Relaxed structures: Al0.625Ga0.375N/Al0.5Ga0.5N on AlN(0001)

Each layer is strained to the substrate's lattice, and an alloy is one quasirandom cell.

A superlattice of the two layers (30 Al, 18 Ga and 48 N atoms), relaxed in r2SCAN:
96
Lattice="6.204 0 0 -3.102 5.3728 0 0 0 30.594" pbc="T T T"
N 1.552 0.898 0.611
N -0.003 3.577 0.628
N 3.105 3.577 0.632
N 4.652 0.9 0.678
Al 0.007 1.789 1.245
Al 3.095 1.788 1.248
Al -1.55 4.482 1.228
Al 1.55 4.474 1.233
N 0.004 1.75 3.141
N 3.098 1.75 3.142
N -1.551 4.522 3.118
N 1.551 4.517 3.122
Al 1.551 0.899 3.78
Al 4.653 0.899 3.772
Ga -0.001 3.582 3.774
Ga 3.103 3.582 3.774
N 1.551 0.932 5.689
N 4.653 0.932 5.684
N 0 3.547 5.718
N 3.103 3.547 5.718
Al -0.001 1.785 6.326
Al 3.103 1.785 6.325
Ga -1.551 4.482 6.361
Ga 1.551 4.483 6.358
N -0.001 1.829 8.223
N 3.103 1.829 8.223
N -1.551 4.44 8.319
N 1.551 4.44 8.317
Ga 1.551 0.906 8.909
Ga 4.653 0.906 8.911
Al 0.001 3.573 8.914
Al 3.101 3.573 8.914
N 0.001 3.573 10.818
N 3.101 3.573 10.818
N 1.551 0.902 10.863
N 4.653 0.901 10.867
Al -1.551 4.474 11.423
Al 1.551 4.473 11.429
Al 0.001 1.792 11.455
Al 3.101 1.792 11.455
N 0.002 1.752 13.348
N 3.1 1.752 13.348
N -1.55 4.517 13.311
N 1.551 4.514 13.323
Al 1.551 0.894 13.977
Al 4.653 0.898 13.972
Ga -0.004 3.582 13.983
Ga 3.106 3.583 13.98
N 1.55 0.892 15.887
N 4.654 0.935 15.874
N -0.036 3.565 15.933
N 3.139 3.566 15.928
Al 0.003 1.784 16.516
Al 3.099 1.785 16.51
Al -1.552 4.487 16.537
Ga 1.552 4.484 16.537
N 0.033 1.805 18.415
N 3.067 1.808 18.403
N -1.553 4.481 18.44
N 1.553 4.443 18.482
Al 1.555 0.897 19.05
Al -0.007 3.578 19.048
Ga 4.648 0.905 19.073
Al 3.109 3.574 19.054
N 1.589 0.914 20.949
N 3.105 3.538 20.949
N -0.002 3.581 20.936
N 4.618 0.915 21.022
Ga 0.01 1.791 21.625
Al 3.094 1.797 21.627
Ga -1.554 4.477 21.619
Ga 1.555 4.466 21.632
N 3.095 1.832 23.529
N 0.005 1.791 23.568
N -1.586 4.461 23.577
N 1.584 4.455 23.595
Ga 1.559 0.896 24.234
Ga 4.644 0.902 24.219
Ga -0.006 3.584 24.233
Al 3.106 3.574 24.216
N 3.141 3.559 26.117
N 1.553 0.893 26.2
N 4.651 0.935 26.182
N -0.036 3.563 26.184
Al 0.004 1.791 26.788
Al 3.099 1.798 26.782
Al -1.558 4.474 26.79
Ga 1.559 4.47 26.787
N 0.034 1.812 28.679
N 3.067 1.816 28.675
N 1.554 4.437 28.738
N -1.555 4.475 28.699
Al 1.551 0.896 29.307
Ga 4.652 0.905 29.324
Al -0.007 3.578 29.321
Al 3.109 3.578 29.328

A superlattice of the two layers (26 Al, 22 Ga and 48 N atoms), relaxed in r2SCAN:
96
Lattice="6.204 0 0 -3.102 5.3728 0 0 0 30.594" pbc="T T T"
N 3.097 1.749 0.597
N -1.552 4.521 0.633
N 1.551 4.517 0.636
N 0.002 1.75 0.656
Al 1.556 0.903 1.265
Al 4.646 0.903 1.257
Ga -0.001 3.581 1.267
Ga 3.102 3.573 1.257
N 1.553 0.936 3.166
N 4.649 0.936 3.161
N -0.001 3.548 3.201
N 3.102 3.545 3.195
Al -0.002 1.786 3.798
Al 3.102 1.787 3.805
Ga -1.553 4.485 3.831
Ga 1.551 4.485 3.829
N -0.001 1.83 5.688
N 3.101 1.831 5.692
N -1.552 4.442 5.783
N 1.551 4.442 5.781
Ga 1.549 0.908 6.37
Ga 4.653 0.907 6.37
Al -0.001 3.575 6.372
Al 3.101 3.575 6.375
N 1.55 0.903 8.316
N 4.652 0.902 8.316
N 0 3.575 8.27
N 3.101 3.575 8.272
Al -0.001 1.793 8.902
Al 3.101 1.793 8.902
Al -1.551 4.476 8.874
Al 1.55 4.476 8.876
N -0.001 1.753 10.787
N 3.102 1.753 10.787
N -1.551 4.519 10.758
N 1.55 4.519 10.762
Al 1.55 0.9 11.412
Al 4.653 0.901 11.415
Ga -0.002 3.583 11.416
Ga 3.103 3.583 11.413
N 1.55 0.934 13.31
N 4.653 0.936 13.318
N -0.003 3.546 13.355
N 3.104 3.547 13.35
Al 0.003 1.783 13.959
Al 3.099 1.784 13.953
Ga -1.552 4.489 13.989
Ga 1.552 4.486 13.978
N 3.067 1.807 15.844
N 0.034 1.804 15.856
N 1.553 4.442 15.921
N -1.553 4.48 15.942
Al 1.555 0.902 16.503
Ga 4.648 0.904 16.513
Al -0.001 3.574 16.5
Al 3.103 3.569 16.506
N 1.59 0.916 18.394
N 3.103 3.535 18.393
N 0.002 3.578 18.381
N 4.618 0.914 18.459
Ga 0.01 1.79 19.066
Al 3.095 1.795 19.068
Ga -1.553 4.476 19.054
Ga 1.556 4.466 19.072
N 0.005 1.79 21.002
N 3.097 1.83 20.963
N -1.585 4.459 21.007
N 1.585 4.455 21.028
Al 3.107 3.573 21.643
Ga 1.559 0.894 21.662
Ga 4.645 0.9 21.651
Ga -0.005 3.583 21.663
N 3.143 3.558 23.538
N 1.554 0.892 23.621
N 4.653 0.934 23.606
N -0.035 3.562 23.609
Al 0.005 1.789 24.209
Al 3.1 1.798 24.199
Al -1.558 4.473 24.211
Ga 1.562 4.469 24.208
N 0.035 1.808 26.094
N 3.068 1.816 26.082
N -1.556 4.475 26.112
N 1.557 4.438 26.152
Al 1.555 0.897 26.714
Ga 4.65 0.905 26.736
Al -0.006 3.577 26.72
Al 3.11 3.574 26.738
N 1.588 0.917 28.606
N 3.106 3.536 28.63
N -0.003 3.576 28.604
N 4.62 0.919 28.675
Ga 0.01 1.787 29.296
Al 3.094 1.788 29.29
Ga -1.551 4.483 29.279
Ga 1.552 4.473 29.284
